Relaxed crystal structures

LaNiP (P63/mmc), relaxed in r2SCAN:
{"group": "P6_3/mmc", "cell": {"a": 4.015, "c": 16.475}, "sites": [["La", "2a", 0, 0, 0], ["La", "2b", 0, 0, 0.25], ["Ni", "4f", "1/3", "2/3", 0.1236], ["P", "4f", "1/3", "2/3", 0.6255]]}

LaNi5P3 (Cmcm), relaxed in r2SCAN:
{"group": "Cmcm", "cell": {"a": 3.616, "b": 11.625, "c": 11.449}, "sites": [["La", "4c", 0, 0.163, 0.25], ["Ni", "4a", 0, 0, 0], ["Ni", "8f", 0, 0.8018, 0.0684], ["Ni", "8f", 0, 0.4499, 0.1454], ["P", "8f", 0, 0.6184, 0.0374], ["P", "4c", 0, 0.8843, 0.25]]}

LaNi2P4 (I4/mmm), relaxed in r2SCAN:
{"group": "I4/mmm", "cell": {"a": 6.554, "c": 5.427}, "sites": [["La", "2a", 0, 0, 0], ["Ni", "4d", 0, 0.5, 0.25], ["P", "8j", 0.2616, 0.5, 0]]}

LaNi3P2 (P6/mmm), relaxed in r2SCAN:
{"group": "P6/mmm", "cell": {"a": 5.463, "c": 3.364}, "sites": [["La", "1a", 0, 0, 0], ["P", "2c", "1/3", "2/3", 0], ["Ni", "3g", 0.5, 0, 0.5]]}

YNi3P2 (P6/mmm), relaxed in r2SCAN:
{"group": "P6/mmm", "cell": {"a": 5.207, "c": 3.443}, "sites": [["Y", "1a", 0, 0, 0], ["P", "2c", "1/3", "2/3", 0], ["Ni", "3g", 0.5, 0, 0.5]]}

LaNi6P2 (Cmcm), relaxed in r2SCAN:
{"group": "Cmcm", "cell": {"a": 3.738, "b": 11.536, "c": 11.368}, "sites": [["La", "4c", 0, 0.1728, 0.25], ["Ni", "4a", 0, 0, 0], ["Ni", "8f", 0, 0.8038, 0.0576], ["Ni", "8f", 0, 0.4565, 0.1402], ["P", "8f", 0, 0.6205, 0.0361], ["Ni", "4c", 0, 0.8961, 0.25]]}
